Relaxed point defects in Ba2Y2Si2O9 (P21/c)

Each is one defect in a periodic cell, named by the atoms that it adds and removes. Nearby atoms may have rearranged, and its site needn't be the most stable one. Unless it was free, the lattice is the bulk crystal's, which may come from another functional.

O in place of one Si atom (Ba16O73Si15Y16, charge -2), loosely relaxed in r2SCAN:
120
Lattice="-3.8901 0 -10.4359 0 -11.584 0 -15.2718 0 -0.0213" pbc="T T T"
O -6.732 -8.343 -10.39
O -10.867 -8.334 -10.168
O -4.193 -8.874 -9.907
Y -6.695 -4.482 -9.925
Y -14.265 -4.405 -9.925
Y -18.169 -4.576 -9.807
Y -10.553 -4.519 -9.813
O -16.938 -8.403 -9.555
O -16.097 -5.527 -9.37
O -6.806 -10.814 -9.28
O -4.917 -5.692 -9.33
O -12.489 -5.636 -9.341
O -8.572 -5.641 -9.295
O -10.538 -10.818 -9.247
O -18.027 -10.863 -9.112
Si -7.057 -9.233 -9.075
O -8.696 -8.888 -9.091
Si -10.313 -9.251 -8.957
Si -18.194 -9.242 -8.993
Ba -8.664 -1.031 -8.795
Ba -4.772 -0.96 -8.776
Ba -16.282 -1.076 -8.735
Ba -12.396 -1.022 -8.664
O -14.226 -10.864 -8.47
O -14.973 -9.645 -8.198
O -6.671 -2.932 -8.186
O -18.267 -2.89 -8.132
O -14.264 -2.946 -8.126
O -10.614 -2.896 -8.117
O -14.059 -8.692 -7.596
O -6.583 -8.718 -7.621
O -10.68 -8.758 -7.453
O -3.079 -8.791 -7.392
Ba -16.231 -6.988 -7.193
Ba -12.477 -6.776 -6.953
Ba -8.597 -6.865 -6.942
Ba -4.829 -6.818 -6.917
Si -10.243 -3.455 -6.654
Si -7.004 -3.459 -6.685
Si -2.61 -3.494 -6.665
O -2.804 -5.093 -6.62
Si -14.646 -3.487 -6.641
O -10.489 -5.04 -6.523
O -8.675 -11.468 -6.398
O -14.418 -5.059 -6.411
O -6.76 -5.028 -6.448
O -16.268 -3.095 -6.418
O -8.624 -3.095 -6.42
O -16.334 -11.565 -6.342
O -12.291 -11.515 -6.259
O -4.737 -11.481 -6.315
Y -14.3 -10.375 -6.011
Y -6.692 -10.317 -5.909
Y -2.836 -10.339 -5.782
Y -10.533 -10.264 -5.71
O -6.401 -2.573 -5.479
O -3.256 -2.729 -5.395
O -14.04 -2.594 -5.43
O -10.837 -2.62 -5.405
O -15.971 -9.021 -5.163
O -8.38 -8.98 -5.151
O -12.689 -9.053 -5.021
O -5.222 -9.011 -4.916
Y -16.173 -1.336 -4.661
Y -8.602 -1.298 -4.702
Y -4.799 -1.293 -4.568
Y -12.427 -1.259 -4.509
O -2.904 -8.527 -4.077
O -16.306 -6.561 -4.12
O -12.343 -6.568 -4.071
O -8.669 -6.541 -4.103
O -2.815 -0.19 -4.058
O -14.384 -0.115 -4.142
O -6.771 -0.129 -4.146
O -4.752 -6.561 -4.014
O -10.415 -0.131 -4.043
O -10.501 -8.522 -3.934
Si -16.538 -8.138 -3.928
Si -8.87 -8.121 -3.866
Si -12.137 -8.145 -3.806
Si -4.513 -8.136 -3.77
Ba -2.893 -4.775 -3.578
Ba -10.523 -4.708 -3.607
Ba -14.313 -4.892 -3.498
Ba -6.701 -4.803 -3.514
O -16.152 -2.917 -2.971
O -12.476 -2.899 -2.871
O -4.889 -2.902 -2.879
O -8.57 -2.774 -2.931
O -16.136 -8.644 -2.446
O -8.337 -8.63 -2.441
O -12.571 -8.62 -2.328
O -4.81 -8.636 -2.256
Ba -6.687 -10.57 -1.715
Ba -14.333 -10.518 -1.662
Ba -2.778 -10.515 -1.691
Ba -10.466 -10.382 -1.556
Si -1.222 -2.376 -1.458
Si -12.135 -2.283 -1.417
Si -8.89 -2.258 -1.422
Si -4.473 -2.326 -1.432
O -10.387 -5.683 -1.251
O -12.364 -0.69 -1.326
O -4.698 -0.737 -1.309
O -2.917 -5.899 -1.172
O -2.852 -2.703 -1.228
O -0.946 -0.807 -1.24
O -14.298 -6.032 -1.055
O -6.561 -5.867 -1.13
O -10.508 -2.591 -1.122
O -8.624 -0.698 -1.139
Y -8.628 -7.091 -0.672
Y -12.134 -7.102 -0.584
Y -0.986 -7.14 -0.617
Y -4.784 -7.109 -0.528
O -10.332 -8.248 -0.287
O -8.251 -3.176 -0.253
O -0.649 -3.277 -0.249
O -12.791 -3.087 -0.191
O -5.053 -3.128 -0.157

O in place of one Si atom (Ba16O73Si15Y16, charge -4), loosely relaxed in r2SCAN:
120
Lattice="-3.8901 0 -10.4359 0 -11.584 0 -15.2718 0 -0.0213" pbc="T T T"
O -18.441 -8.006 -10.409
O -6.477 -8.325 -10.303
O -10.621 -8.237 -10.234
O -13.24 -8.848 -10.117
Y -14.429 -4.55 -10.001
Y -6.75 -4.455 -9.973
O -15.815 -8.905 -9.871
Y -18.254 -4.5 -9.867
Y -10.59 -4.504 -9.8
O -6.787 -10.826 -9.359
O -12.545 -5.66 -9.365
O -16.267 -5.623 -9.405
O -4.957 -5.592 -9.433
O -10.492 -10.776 -9.33
O -8.617 -5.603 -9.267
O -14.369 -11.003 -9.162
Si -14.436 -9.38 -9.159
Si -6.96 -9.252 -9.068
O -8.587 -8.875 -9.077
Si -10.222 -9.219 -9.017
Ba -16.267 -1.117 -8.773
Ba -4.948 -1.148 -8.792
Ba -12.435 -1.003 -8.767
Ba -8.677 -1.015 -8.804
O -18.277 -11.282 -8.647
O -14.28 -3.064 -8.245
O -6.804 -3.017 -8.17
O -3.055 -3.012 -8.103
O -10.637 -2.907 -8.094
O -3.088 -8.575 -7.661
O -14.292 -8.803 -7.638
O -6.515 -8.796 -7.58
O -10.665 -8.746 -7.528
Ba -16.305 -7.087 -7.189
Ba -8.612 -6.86 -6.958
Ba -12.552 -6.836 -6.976
Ba -4.82 -6.781 -7.006
Si -14.662 -3.523 -6.738
Si -7.073 -3.502 -6.65
Y -3.019 -10.526 -6.569
Si -10.301 -3.488 -6.628
Si -2.603 -3.503 -6.64
O -14.527 -5.104 -6.474
O -10.556 -5.075 -6.52
O -16.259 -3.034 -6.477
O -5.005 -11.578 -6.394
O -8.745 -11.48 -6.409
O -16.222 -11.424 -6.435
O -6.804 -5.061 -6.391
O -2.746 -5.087 -6.42
O -8.683 -3.145 -6.36
O -12.365 -11.467 -6.346
O -2.988 -8.349 -6.161
Y -14.368 -10.262 -5.849
Y -10.597 -10.251 -5.755
Y -6.746 -10.308 -5.838
O -13.947 -2.666 -5.575
O -6.435 -2.601 -5.479
O -10.886 -2.661 -5.372
O -3.245 -2.659 -5.42
O -8.452 -8.951 -5.157
O -12.62 -9.019 -5.096
O -15.652 -8.665 -4.952
O -5.304 -9.145 -4.693
Y -8.668 -1.322 -4.707
Y -16.311 -1.22 -4.736
Y -12.522 -1.259 -4.584
Y -4.837 -1.256 -4.585
O -14.43 -0.177 -4.226
O -2.901 -0.16 -4.246
O -12.44 -6.559 -4.1
O -8.702 -6.5 -4.126
O -6.878 -0.17 -4.119
O -10.495 -0.121 -4.087
O -4.778 -6.617 -4.039
O -10.541 -8.463 -3.925
Si -8.925 -8.074 -3.88
Si -12.182 -8.124 -3.823
O -2.833 -8.461 -3.744
Si -16.466 -8.17 -3.662
Si -4.472 -8.176 -3.713
Ba -14.374 -4.755 -3.634
Ba -6.673 -4.837 -3.551
Ba -2.935 -4.814 -3.604
Ba -10.607 -4.763 -3.536
O -16.276 -6.577 -3.359
O -8.573 -2.882 -3.003
O -16.252 -2.813 -3.033
O -4.89 -2.931 -2.913
O -12.565 -2.846 -2.891
O -12.604 -8.649 -2.365
O -8.413 -8.579 -2.445
O -16.058 -8.919 -2.279
O -4.839 -8.602 -2.167
Ba -6.734 -10.513 -1.761
Ba -2.817 -10.526 -1.837
Ba -10.542 -10.432 -1.686
Si -8.904 -2.333 -1.507
Si -4.53 -2.311 -1.47
Si -1.271 -2.282 -1.506
Si -12.139 -2.303 -1.434
O -4.804 -0.728 -1.411
O -14.285 -5.667 -1.27
O -10.517 -2.754 -1.268
O -8.689 -0.757 -1.305
O -10.471 -6.046 -1.189
O -3.064 -5.818 -1.193
O -2.901 -2.607 -1.205
O -12.322 -0.722 -1.238
O -0.976 -0.729 -1.246
O -6.609 -5.864 -1.117
Ba -14.298 -10.351 -0.793
Y -0.898 -7.005 -0.842
Y -8.502 -7.101 -0.652
Y -12.707 -7.152 -0.597
Y -4.759 -7.1 -0.507
O -8.253 -3.188 -0.305
O -0.68 -3.193 -0.313
O -12.71 -3.148 -0.188
O -5.124 -3.093 -0.187

O in place of one Si atom (Ba16O73Si15Y16, charge -6), loosely relaxed in r2SCAN:
120
Lattice="-3.8901 0 -10.4359 0 -11.584 0 -15.2718 0 -0.0213" pbc="T T T"
O -6.542 -8.384 -10.356
O -10.38 -8.314 -10.301
O -3.886 -8.789 -10.084
Y -18.212 -4.47 -9.86
Y -14.208 -4.488 -9.91
Y -10.574 -4.481 -9.847
Y -6.579 -4.503 -9.811
O -12.398 -9.421 -9.666
O -16.63 -8.525 -9.564
O -17.872 -10.913 -9.37
O -10.277 -10.887 -9.404
O -12.439 -5.715 -9.371
O -16.238 -5.401 -9.356
O -6.763 -10.813 -9.279
O -4.834 -5.715 -9.284
O -8.542 -5.483 -9.3
Si -10.845 -9.387 -9.129
Si -17.984 -9.3 -9.121
Si -6.965 -9.211 -9
O -8.466 -8.656 -8.884
Ba -4.696 -0.892 -8.751
Ba -12.348 -0.953 -8.664
Ba -8.601 -1.033 -8.731
Ba -16.287 -1.264 -8.63
O -14.437 -11.324 -8.279
O -14.227 -3.039 -8.117
O -10.548 -2.913 -8.123
O -6.605 -2.883 -8.134
O -3.123 -3.022 -8.006
O -10.766 -8.888 -7.565
O -6.281 -8.838 -7.57
O -3.003 -8.924 -7.52
O -14.32 -8.469 -7.238
Ba -16.233 -7.028 -7.199
Ba -8.64 -6.912 -6.999
Ba -12.506 -6.927 -6.91
Ba -4.755 -6.862 -6.878
Si -10.205 -3.466 -6.658
Si -6.947 -3.488 -6.659
O -6.723 -5.079 -6.581
Si -14.632 -3.53 -6.63
Si -2.639 -3.522 -6.55
O -10.463 -5.043 -6.531
O -16.273 -3.138 -6.458
O -8.645 -11.5 -6.397
O -14.423 -5.097 -6.373
O -8.571 -3.123 -6.386
O -16.566 -0.03 -6.375
O -12.249 -11.513 -6.278
O -4.775 -11.526 -6.254
Y -14.346 -10.348 -6.308
O -2.856 -5.094 -6.318
Y -6.726 -10.357 -5.875
Y -2.887 -10.317 -5.727
Y -10.561 -10.233 -5.688
O -6.303 -2.706 -5.409
O -14.06 -2.632 -5.41
O -10.813 -2.605 -5.432
O -3.167 -2.644 -5.297
O -16.111 -9.156 -5.111
O -8.412 -8.99 -5.143
O -12.607 -9.166 -4.943
O -5.282 -9.056 -4.809
Y -16.247 -1.319 -4.689
Y -8.715 -1.309 -4.679
Y -12.45 -1.171 -4.462
Y -4.82 -1.274 -4.429
O -8.668 -6.517 -4.224
O -14.471 -0.153 -4.224
O -2.979 -8.371 -4.149
O -16.241 -6.605 -4.113
O -12.414 -6.616 -4.083
O -10.416 -0.152 -4.129
O -6.832 -0.192 -4.144
O -4.89 -6.547 -4.01
O -2.825 -0.135 -4.002
O -10.484 -8.441 -3.861
Si -16.59 -8.163 -3.944
Si -8.865 -8.08 -3.864
Si -12.134 -8.182 -3.755
Si -4.581 -8.103 -3.722
Ba -10.57 -4.75 -3.702
Ba -14.316 -4.854 -3.567
Ba -2.912 -4.854 -3.553
Ba -6.798 -4.839 -3.434
O -12.442 -2.991 -2.953
O -4.85 -3.107 -2.91
O -16.303 -2.895 -2.9
O -8.778 -2.743 -2.858
O -8.172 -8.469 -2.479
O -0.993 -8.665 -2.422
O -12.671 -8.56 -2.286
O -4.745 -8.588 -2.196
Ba -14.345 -10.534 -1.87
O -4.79 -0.744 -1.855
O -12.403 -0.647 -1.835
Ba -6.869 -10.597 -1.728
Ba -2.855 -10.507 -1.639
Si -4.597 -2.312 -1.531
Si -12.254 -2.223 -1.539
Si -1.367 -2.335 -1.395
O -10.828 -5.344 -1.328
Si -9.088 -2.223 -1.344
O -1.027 -0.783 -1.176
O -14.365 -5.918 -1.116
O -6.528 -5.87 -1.087
O -2.806 -5.858 -1.111
O -3.008 -2.605 -1.073
O -8.755 -0.687 -1.042
O -10.706 -2.472 -0.927
Y -0.943 -7.134 -0.668
Y -12.262 -6.923 -0.687
O -10.401 -7.869 -0.54
Y -8.394 -7.367 -0.488
Y -4.68 -7.182 -0.35
O -13.196 -2.795 -0.366
O -5.41 -2.841 -0.264
Ba -10.787 -10.219 -0.151
O -8.427 -3.232 -0.246
O -0.818 -3.246 -0.176

O in place of one Si atom (Ba16O73Si15Y16, charge +1, atomic moments summing to 0.9 μB), loosely relaxed in r2SCAN:
120
Lattice="-3.8901 0 -10.4359 0 -11.584 0 -15.2718 0 -0.0213" pbc="T T T"
O -13.967 -8.439 -10.324
O -6.42 -8.429 -10.286
O -10.798 -8.318 -10.188
Y -6.888 -4.479 -9.877
Y -14.332 -4.421 -9.946
Y -10.602 -4.51 -9.756
Y -18.172 -4.629 -9.646
O -5.059 -5.64 -9.428
O -14.419 -10.868 -9.294
O -10.565 -10.805 -9.252
O -16.224 -8.827 -9.335
O -16.048 -5.657 -9.339
O -12.517 -5.649 -9.339
O -6.768 -10.854 -9.204
O -8.629 -8.916 -9.201
O -8.657 -5.69 -9.245
O -18.433 -10.587 -9.083
Si -14.672 -9.28 -9.1
Si -10.266 -9.251 -8.978
Si -7.003 -9.27 -9.026
Ba -4.938 -1.148 -8.77
Ba -16.336 -0.963 -8.755
Ba -12.498 -0.982 -8.752
O -3.657 -9.386 -8.741
Ba -8.747 -1.026 -8.737
O -18.258 -2.769 -8.207
O -6.738 -2.954 -8.144
O -14.477 -2.944 -8.131
O -10.736 -2.9 -8.107
O -14.209 -8.782 -7.62
O -6.581 -8.728 -7.568
O -3.208 -8.91 -7.54
O -10.623 -8.746 -7.478
Ba -16.302 -7.05 -7.187
O -2.822 -5.09 -7.112
Ba -4.941 -6.693 -6.986
Ba -8.659 -6.887 -6.876
Ba -12.56 -6.776 -6.932
Si -2.732 -3.504 -6.771
Si -10.346 -3.483 -6.656
Si -7.122 -3.465 -6.651
Si -14.825 -3.468 -6.632
O -10.544 -5.074 -6.537
O -8.683 -11.436 -6.358
O -6.848 -5.026 -6.407
O -8.734 -3.079 -6.448
O -4.746 -11.569 -6.35
O -12.391 -11.467 -6.314
O -16.3 -11.357 -6.292
O -14.598 -5.037 -6.34
O -16.45 -3.072 -6.31
Y -6.696 -10.328 -5.88
Y -14.282 -10.221 -5.859
Y -3.013 -10.435 -5.674
Y -10.579 -10.272 -5.738
O -3.639 -3.028 -5.54
O -14.179 -2.543 -5.453
O -10.953 -2.696 -5.388
O -6.57 -2.567 -5.43
O -12.606 -9.054 -4.98
O -8.206 -8.926 -5.048
O -15.58 -8.592 -4.969
O -4.979 -9.158 -4.944
Y -8.595 -1.315 -4.69
Y -4.88 -1.405 -4.584
Y -16.092 -1.271 -4.639
Y -12.454 -1.29 -4.572
O -4.633 -6.608 -4.18
O -2.724 -8.535 -4.127
O -12.362 -6.561 -4.054
O -2.86 -0.314 -4.085
O -10.491 -0.166 -4.078
O -6.758 -0.151 -4.138
O -14.36 -0.064 -4.077
O -10.435 -8.478 -4.013
O -8.606 -6.519 -3.941
Si -4.362 -8.155 -3.827
Si -12.059 -8.115 -3.784
Si -8.814 -8.109 -3.796
Si -16.421 -8.107 -3.697
Ba -14.3 -4.811 -3.565
Ba -10.529 -4.734 -3.555
Ba -6.632 -4.822 -3.531
Ba -2.93 -4.685 -3.508
O -16.352 -6.526 -3.345
O -16.195 -2.868 -3.007
O -8.532 -2.877 -2.985
O -12.579 -2.854 -2.85
O -4.851 -2.87 -2.815
O -0.868 -8.84 -2.255
O -8.418 -8.674 -2.341
O -12.411 -8.62 -2.283
O -4.688 -8.593 -2.299
Ba -10.424 -10.565 -1.685
Ba -6.646 -10.582 -1.731
Ba -14.228 -10.535 -1.682
Ba -2.805 -10.612 -1.64
Si -1.165 -2.378 -1.452
Si -8.869 -2.332 -1.492
Si -12.152 -2.348 -1.376
Si -4.446 -2.322 -1.353
O -8.571 -0.767 -1.28
O -10.415 -5.888 -1.195
O -3.115 -5.866 -1.159
O -10.501 -2.659 -1.247
O -4.714 -0.751 -1.162
O -0.881 -0.804 -1.219
O -14.222 -6.03 -1.097
O -6.598 -5.891 -1.107
O -2.806 -2.673 -1.136
O -12.401 -0.768 -1.141
Y -1.204 -6.955 -0.832
Y -8.52 -7.044 -0.683
Y -12.091 -7.22 -0.469
Y -4.869 -7.138 -0.501
O -0.491 -3.311 -0.332
O -8.285 -3.213 -0.27
O -12.67 -3.251 -0.14
O -5.021 -3.184 -0.109
O -14.322 -7.105 -0.048

O in place of one Si atom (Ba16O73Si15Y16, charge -1, atomic moments summing to 0.9 μB), loosely relaxed in r2SCAN:
120
Lattice="-3.8901 0 -10.4359 0 -11.584 0 -15.2718 0 -0.0213" pbc="T T T"
O -6.718 -8.348 -10.385
O -10.919 -8.394 -10.169
O -4.138 -8.851 -9.908
Y -6.689 -4.473 -9.923
Y -14.247 -4.432 -9.913
Y -18.186 -4.563 -9.774
Y -10.536 -4.525 -9.813
O -16.874 -8.433 -9.52
O -16.1 -5.523 -9.363
O -6.821 -10.814 -9.288
O -12.474 -5.657 -9.335
O -4.922 -5.691 -9.327
O -8.573 -5.643 -9.3
O -10.535 -10.841 -9.197
O -18.015 -10.863 -9.089
Si -7.073 -9.236 -9.076
O -8.712 -8.875 -9.119
Si -18.163 -9.242 -8.976
Si -10.322 -9.265 -8.948
Ba -16.28 -1.091 -8.755
Ba -8.648 -1.048 -8.791
Ba -4.789 -0.942 -8.768
O -14.663 -9.499 -8.696
Ba -12.364 -1.073 -8.652
O -14.226 -10.821 -8.508
O -6.665 -2.941 -8.175
O -14.27 -2.952 -8.13
O -10.608 -2.93 -8.113
O -18.259 -2.837 -8.141
O -14.167 -8.729 -7.638
O -6.603 -8.724 -7.62
O -10.688 -8.75 -7.451
O -3.057 -8.777 -7.382
Ba -16.255 -6.939 -7.15
Ba -8.588 -6.861 -6.938
Ba -4.845 -6.823 -6.912
Ba -12.465 -6.747 -6.927
O -2.827 -5.07 -6.705
Si -7.003 -3.458 -6.674
Si -2.622 -3.473 -6.683
Si -14.652 -3.477 -6.638
Si -10.24 -3.47 -6.642
O -10.486 -5.053 -6.495
O -16.279 -11.534 -6.354
O -8.672 -11.473 -6.396
O -14.416 -5.047 -6.399
O -6.754 -5.024 -6.419
O -16.277 -3.094 -6.415
O -8.625 -3.102 -6.411
O -4.729 -11.471 -6.306
O -12.317 -11.501 -6.246
Y -14.298 -10.395 -5.921
Y -6.685 -10.31 -5.9
Y -2.829 -10.334 -5.781
Y -10.503 -10.284 -5.735
O -6.418 -2.553 -5.471
O -3.274 -2.736 -5.404
O -14.051 -2.568 -5.437
O -10.847 -2.624 -5.408
O -15.968 -9.011 -5.163
O -8.386 -8.988 -5.146
O -12.769 -8.979 -5.034
O -5.222 -8.993 -4.924
Y -16.17 -1.344 -4.665
Y -8.577 -1.308 -4.701
Y -4.8 -1.287 -4.562
Y -12.413 -1.272 -4.495
O -2.903 -8.542 -4.063
O -16.325 -6.553 -4.138
O -8.673 -6.549 -4.08
O -2.795 -0.196 -4.075
O -14.38 -0.119 -4.115
O -6.771 -0.12 -4.135
O -10.531 -8.526 -3.987
O -4.736 -6.557 -3.998
O -12.347 -6.541 -4.034
O -10.413 -0.129 -4.048
Si -16.541 -8.132 -3.924
Si -8.896 -8.129 -3.87
Si -12.157 -8.124 -3.807
Si -4.513 -8.135 -3.765
Ba -2.9 -4.762 -3.569
Ba -10.513 -4.706 -3.589
Ba -14.324 -4.885 -3.481
Ba -6.693 -4.805 -3.523
O -16.153 -2.897 -2.967
O -12.484 -2.92 -2.877
O -4.888 -2.906 -2.886
O -8.567 -2.767 -2.917
O -8.41 -8.654 -2.431
O -16.122 -8.63 -2.445
O -12.549 -8.624 -2.322
O -4.823 -8.645 -2.256
Ba -6.697 -10.579 -1.7
Ba -2.786 -10.519 -1.699
Ba -14.337 -10.521 -1.634
Ba -10.476 -10.403 -1.625
Si -1.228 -2.367 -1.449
Si -12.146 -2.303 -1.423
Si -8.906 -2.273 -1.407
Si -4.481 -2.323 -1.44
O -12.345 -0.704 -1.353
O -4.71 -0.733 -1.327
O -2.912 -5.9 -1.171
O -10.391 -5.756 -1.231
O -2.859 -2.693 -1.227
O -0.945 -0.802 -1.214
O -6.581 -5.901 -1.123
O -10.524 -2.644 -1.124
O -8.665 -0.712 -1.099
O -14.276 -6.046 -1.024
Y -8.57 -7.08 -0.685
Y -12.189 -7.08 -0.574
Y -0.985 -7.142 -0.609
Y -4.749 -7.107 -0.539
O -10.321 -8.262 -0.185
O -0.666 -3.291 -0.25
O -8.265 -3.197 -0.242
O -12.834 -3.079 -0.2
O -5.067 -3.125 -0.168

O in place of one Si atom (Ba16O73Si15Y16, charge -3, atomic moments summing to 0.8 μB), loosely relaxed in r2SCAN:
120
Lattice="-3.8901 0 -10.4359 0 -11.584 0 -15.2718 0 -0.0213" pbc="T T T"
O -6.759 -8.348 -10.408
O -10.83 -8.285 -10.149
Y -18.166 -4.504 -9.867
Y -6.708 -4.462 -9.911
Y -14.198 -4.368 -9.919
Y -10.546 -4.5 -9.817
O -4.322 -8.735 -9.673
O -17.036 -8.318 -9.638
O -14.347 -11.337 -9.433
O -16.099 -5.434 -9.417
O -18.067 -10.81 -9.288
O -10.524 -10.787 -9.278
O -12.465 -5.618 -9.314
O -8.591 -5.637 -9.28
O -4.913 -5.638 -9.331
O -6.783 -10.81 -9.249
Si -7.026 -9.223 -9.067
O -8.673 -8.884 -9.058
Si -18.216 -9.211 -8.996
Si -10.292 -9.232 -8.953
Ba -8.693 -1.022 -8.786
Ba -4.73 -0.985 -8.774
Ba -16.302 -1.025 -8.671
Ba -12.385 -0.985 -8.681
O -6.707 -2.9 -8.192
O -14.227 -2.96 -8.105
O -3.062 -3.002 -8.071
O -10.558 -2.937 -8.115
O -15.017 -9.608 -7.928
O -6.58 -8.705 -7.603
O -14.025 -8.703 -7.499
O -10.679 -8.763 -7.447
O -2.971 -8.845 -7.364
Ba -16.175 -7.058 -7.293
Ba -4.778 -6.844 -6.984
Ba -8.58 -6.881 -6.922
Ba -12.44 -6.769 -6.929
Si -6.993 -3.471 -6.696
Si -2.593 -3.551 -6.632
Si -14.633 -3.496 -6.629
Si -10.227 -3.455 -6.632
O -2.748 -5.148 -6.493
O -10.469 -5.043 -6.476
O -6.737 -5.047 -6.515
O -8.669 -11.473 -6.4
O -14.41 -5.074 -6.404
O -16.258 -3.101 -6.447
O -8.602 -3.116 -6.36
O -16.368 -11.538 -6.29
O -4.715 -11.498 -6.327
O -12.361 -11.5 -6.234
Y -14.325 -10.337 -5.899
Y -6.679 -10.335 -5.917
Y -10.562 -10.276 -5.691
Y -2.858 -10.315 -5.701
O -6.332 -2.627 -5.496
O -3.203 -2.742 -5.362
O -14.06 -2.599 -5.402
O -10.842 -2.591 -5.415
O -15.963 -8.97 -5.092
O -8.322 -9.011 -5.107
O -12.679 -9.078 -4.956
O -5.14 -9.066 -4.929
Y -16.199 -1.369 -4.664
Y -8.626 -1.287 -4.675
Y -4.787 -1.313 -4.579
Y -12.441 -1.248 -4.411
O -6.747 -0.149 -4.167
O -12.356 -6.579 -4.051
O -8.596 -6.565 -4.097
O -4.757 -6.579 -4.058
O -14.441 -0.14 -4.107
O -10.393 -0.125 -4.062
O -10.476 -8.479 -3.985
O -2.891 -8.535 -3.979
O -16.327 -6.548 -3.978
O -2.841 -0.205 -4.012
Si -16.532 -8.127 -3.839
Si -12.108 -8.148 -3.777
Si -8.843 -8.138 -3.847
Si -4.515 -8.142 -3.767
Ba -2.91 -4.777 -3.552
Ba -10.499 -4.737 -3.65
Ba -14.328 -4.891 -3.529
Ba -6.683 -4.805 -3.534
O -8.608 -2.858 -2.966
O -12.44 -3.09 -2.92
O -16.152 -2.914 -2.944
O -4.926 -2.877 -2.869
O -16.111 -8.67 -2.371
O -8.375 -8.634 -2.395
O -12.507 -8.611 -2.289
O -4.863 -8.614 -2.258
O -12.382 -0.739 -1.889
Ba -6.701 -10.567 -1.733
Ba -14.291 -10.535 -1.692
Ba -2.8 -10.511 -1.67
Si -12.155 -2.297 -1.537
Si -8.91 -2.282 -1.472
Si -1.247 -2.354 -1.447
Si -4.495 -2.306 -1.426
Ba -10.467 -10.408 -1.328
O -10.35 -5.641 -1.26
O -8.547 -0.736 -1.322
O -4.716 -0.72 -1.272
O -2.877 -2.686 -1.248
O -0.967 -0.787 -1.225
O -14.316 -5.995 -1.072
O -2.927 -5.893 -1.146
O -6.547 -5.847 -1.14
O -10.543 -2.554 -1.122
Y -8.63 -7.066 -0.663
Y -0.988 -7.113 -0.585
Y -12.124 -7.04 -0.616
Y -4.799 -7.107 -0.507
O -8.28 -3.179 -0.275
O -12.946 -2.864 -0.263
O -10.345 -8.152 -0.184
O -0.709 -3.242 -0.213
O -5.059 -3.116 -0.152

O in place of one Si atom (Ba16O73Si15Y16, charge -5, atomic moments summing to 0.9 μB), loosely relaxed in r2SCAN:
120
Lattice="-3.8901 0 -10.4359 0 -11.584 0 -15.2718 0 -0.0213" pbc="T T T"
O -6.689 -8.328 -10.319
O -4.051 -8.914 -10.1
Ba -14.537 -9.748 -9.965
O -14.313 -7.071 -10.004
Y -18.285 -4.405 -9.889
Y -10.477 -4.42 -9.858
Y -14.08 -4.688 -9.775
Y -6.597 -4.5 -9.803
O -16.825 -8.316 -9.665
O -16.291 -5.215 -9.524
O -17.723 -10.851 -9.44
O -10.481 -10.844 -9.407
O -8.533 -5.536 -9.353
O -6.783 -10.814 -9.323
O -12.231 -8.843 -9.318
O -4.853 -5.718 -9.314
Si -18.061 -9.275 -9.183
O -12.152 -5.646 -9.223
Si -10.572 -9.232 -9.094
Si -7.116 -9.248 -9.031
O -8.698 -8.895 -8.955
Ba -8.66 -0.951 -8.766
Ba -4.666 -0.84 -8.809
Ba -16.252 -1.331 -8.716
Ba -12.273 -1.09 -8.572
O -14.364 -11.476 -8.193
O -14.191 -3.074 -8.171
O -6.682 -2.825 -8.18
O -10.433 -2.994 -8.067
O -3.12 -2.964 -8.038
O -3.045 -8.929 -7.573
O -6.516 -8.79 -7.591
O -14.493 -8.667 -7.451
O -10.579 -8.839 -7.437
Ba -16.264 -6.982 -7.291
Ba -12.56 -7.136 -7.063
Ba -8.639 -6.961 -6.966
Ba -4.795 -6.884 -6.927
O -6.713 -5.085 -6.731
Si -14.608 -3.573 -6.69
Si -6.918 -3.488 -6.708
Si -10.145 -3.531 -6.584
Si -2.63 -3.515 -6.602
O -14.408 -5.16 -6.529
O -16.248 -3.184 -6.515
O -8.673 -11.497 -6.393
O -10.415 -5.101 -6.382
O -2.89 -5.088 -6.42
O -16.567 -0.06 -6.418
O -4.777 -11.52 -6.305
O -8.519 -3.175 -6.271
O -12.251 -11.488 -6.195
Y -14.383 -10.444 -6.235
Y -6.729 -10.384 -5.875
Y -2.881 -10.325 -5.773
Y -10.536 -10.26 -5.664
O -6.169 -2.771 -5.484
O -14.009 -2.72 -5.457
O -10.779 -2.632 -5.396
O -3.113 -2.651 -5.319
O -16.101 -9.176 -5.145
O -5.214 -9.036 -4.963
O -8.307 -9.092 -4.925
O -12.817 -9.105 -4.776
Y -16.297 -1.356 -4.724
Y -8.732 -1.327 -4.657
Y -4.804 -1.278 -4.48
Y -12.428 -1.241 -4.44
O -16.269 -6.604 -4.258
O -2.954 -8.395 -4.173
O -14.496 -0.227 -4.25
O -6.818 -0.239 -4.172
O -10.529 -8.32 -4.139
O -8.535 -6.581 -4.126
O -4.88 -6.55 -4.065
O -10.391 -0.164 -4.102
Si -16.572 -8.157 -3.998
O -2.824 -0.139 -4.044
Si -8.91 -8.111 -3.78
Si -4.564 -8.114 -3.815
Si -12.126 -8.183 -3.652
O -12.479 -6.597 -3.695
Ba -10.518 -4.825 -3.669
Ba -14.403 -4.853 -3.637
Ba -2.933 -4.84 -3.61
Ba -6.779 -4.762 -3.501
O -12.454 -3.205 -2.955
O -4.84 -3.051 -2.918
O -16.331 -2.891 -2.908
O -8.795 -2.745 -2.82
O -0.933 -8.603 -2.463
O -4.775 -8.62 -2.309
O -8.63 -8.536 -2.256
O -12.287 -8.668 -2.111
O -12.389 -0.79 -2.054
Ba -14.223 -10.557 -1.94
O -4.807 -0.657 -1.876
Ba -7.002 -10.622 -1.738
Ba -2.828 -10.484 -1.703
Si -12.299 -2.328 -1.6
Si -4.599 -2.223 -1.554
Si -1.384 -2.299 -1.413
O -10.303 -5.801 -1.3
Si -9.155 -2.288 -1.288
O -2.802 -5.838 -1.16
O -0.99 -0.755 -1.214
O -14.396 -5.945 -1.12
O -6.526 -5.834 -1.142
O -3.024 -2.519 -1.086
O -10.778 -2.677 -0.952
O -8.855 -0.759 -0.918
Y -12.354 -6.809 -0.758
Y -0.995 -7.15 -0.647
Y -4.711 -7.123 -0.53
Y -8.29 -7.199 -0.444
O -13.344 -2.716 -0.445
O -5.422 -2.736 -0.283
O -8.465 -3.305 -0.212
O -0.877 -3.212 -0.174
O -6.439 -8.398 -0.132
